Relaxed surfaces of Sr6Sn2N (Fm-3m)

Miller indices refer to the conventional cell with roughly a = 10.6 Å. A slab's termination, or an adsorbate's site, needn't be the most stable one. Unless it was free, the lattice is the bulk crystal's, which may come from another functional.

A (111) slab (2 N, 4 Sn and 12 Sr atoms, net moment 2 μB), relaxed in r2SCAN with the first 8 atoms held:
18
Lattice="7.4706 0 0 -3.7353 6.4697 0 0 0 24.5496" pbc="T T F"
Sr 1.786 1.031 10.683
Sr 5.684 1.031 10.683
Sn 0 4.313 10.75
Sr 3.735 4.407 10.683
Sn 0 0 13.8
Sr -1.786 3.282 13.866
Sr 1.786 3.282 13.866
Sr 0 6.376 13.866
Sr 0 2.141 7.802
Sr -1.881 5.399 7.802
Sr 1.881 5.399 7.802
Sn 3.735 2.157 7.952
N 0 0 9.118
N 0 4.313 15.432
Sn 3.735 2.157 16.598
Sr 0 2.172 16.748
Sr -1.855 5.384 16.748
Sr 1.855 5.384 16.748

A (110) slab (3 N, 6 Sn and 18 Sr atoms, net moment 2.7 μB), relaxed in r2SCAN with the first 13 atoms held:
27
Lattice="7.4706 0 0 0 10.565 0 0 0 26.6059" pbc="T T F"
Sr 1.949 5.283 11.435
Sr 5.522 5.283 11.435
Sr 1.786 0 11.598
Sr 5.684 0 11.598
N 0 0 13.384
Sr 0 2.526 13.384
Sn 3.735 2.641 13.384
Sn 3.735 7.924 13.384
Sr 0 8.039 13.384
Sr 1.786 0 15.171
Sr 5.684 0 15.171
Sr 1.949 5.283 15.333
Sr 5.522 5.283 15.333
Sr 7.465 0 7.92
Sr 1.854 5.283 7.899
Sr 5.615 5.283 7.898
N 3.736 5.283 9.503
Sr 3.735 2.665 9.667
Sn 7.469 2.785 9.672
Sn 7.469 7.78 9.672
Sr 3.735 7.9 9.667
Sn 0.021 2.663 16.794
Sn 0.021 7.902 16.794
N 4.134 5.283 17.282
Sr 3.581 2.988 17.514
Sr 3.581 7.577 17.514
Sr 6.394 5.283 18.539

A (211) slab (5 N, 10 Sn and 30 Sr atoms, net moment 4.8 μB), relaxed in r2SCAN with the first 13 atoms held:
45
Lattice="7.4706 0 0 0 18.2991 0 0 0 26.089" pbc="T T F"
Sr 1.949 1.459 11.919
Sr 5.522 1.459 11.919
Sr 1.786 10.741 12.013
Sr 5.684 10.741 12.013
Sn 0 7.625 13.044
N 0 12.199 13.044
Sn 0 16.774 13.044
Sr 3.735 16.841 12.951
Sr 3.735 7.558 13.138
Sr 1.786 13.658 14.076
Sr 5.684 13.658 14.076
Sr 1.949 4.641 14.17
Sr 5.522 4.641 14.17
Sr 1.721 4.466 7.947
Sr 5.75 4.466 7.947
Sr 3.735 11.7 8.608
Sr 3.735 1.461 8.822
N 0 5.933 8.847
Sn 0 1.509 8.936
Sn 0 10.668 9.008
Sr 1.686 7.726 9.453
Sr 5.784 7.726 9.453
Sr 1.882 16.794 9.983
Sr 5.589 16.794 9.983
N 3.735 18.248 10.787
Sn 3.735 4.55 10.874
Sr 0 13.508 10.858
Sr 0 4.829 10.999
Sn 3.735 13.919 11.06
Sn 3.735 10.48 15.029
Sr 0 1.271 15.09
Sn 3.735 1.549 15.215
Sr 0 10.891 15.231
N 3.735 6.151 15.302
Sr 1.882 7.605 16.106
Sr 5.589 7.605 16.106
Sr 1.686 16.673 16.636
Sr 5.784 16.673 16.636
Sn 0 13.731 17.081
N 0 0.167 17.242
Sn 0 4.591 17.153
Sr 3.735 4.638 17.267
Sr 3.735 12.699 17.481
Sr 1.721 1.633 18.142
Sr 5.75 1.633 18.142

A (100) slab (2 N, 4 Sn and 12 Sr atoms, net moment 2 μB), relaxed in r2SCAN with the first 9 atoms held:
18
Lattice="7.4706 0 0 0 7.4706 0 0 0 23.4387" pbc="T T F"
Sr 1.949 1.949 10.456
Sr 5.522 1.949 10.456
N 3.735 3.735 10.456
Sr 1.949 5.522 10.456
Sr 5.522 5.522 10.456
Sr 3.735 3.735 12.983
Sn 3.735 0 13.097
Sn 0 3.735 13.097
Sr 0 0 13.212
Sr 0 0 7.531
Sr 3.735 3.735 7.833
Sn 3.735 0 8.234
Sn 0 3.735 8.234
N 0 0 15.604
Sr 1.75 1.75 15.738
Sr 5.721 1.75 15.738
Sr 1.75 5.721 15.738
Sr 5.721 5.721 15.738
